Relaxed structures from a DFT study of gaseous GaMeCl2; name: dichloro(methyl)gallium

They can include metastable forms and fragments. An ion may have rearranged or come apart. Learned potentials proposed many of the starting structures.

The neutral form of GaMeCl2 (1 C, 2 Cl, 1 Ga and 3 H atoms, singlet), relaxed in ωB97X-D3(BJ):
7
pbc="F F F"
Ga 0.44 0.599 -0.568
C -0.457 -0.647 0.617
H -1.354 -1.03 0.125
H -0.764 -0.137 1.532
H 0.197 -1.484 0.862
Cl 2.227 0.127 -1.633
Cl -0.288 2.571 -0.935

The cation of GaMeCl2 (1 C, 2 Cl, 1 Ga and 3 H atoms, charge +1, doublet), relaxed in ωB97X-D3(BJ):
7
pbc="F F F"
Ga -0.899 0.768 0.238
C 0.788 -0.686 -0.205
H 1.603 0.012 -0.012
H 0.533 -0.883 -1.245
H 0.58 -1.453 0.537
Cl -0.777 2.195 -1.236
Cl -1.827 0.048 1.924

The anion of GaMeCl2 (1 C, 2 Cl, 1 Ga and 3 H atoms, charge -1, doublet), relaxed in ωB97X-D3(BJ):
7
pbc="F F F"
Ga 0.054 0.173 1.162
C -0.348 -0.617 -0.645
H -1.428 -0.688 -0.803
H 0.081 0.041 -1.408
H 0.097 -1.611 -0.743
Cl -0.784 2.302 1.157
Cl 2.328 0.4 1.279
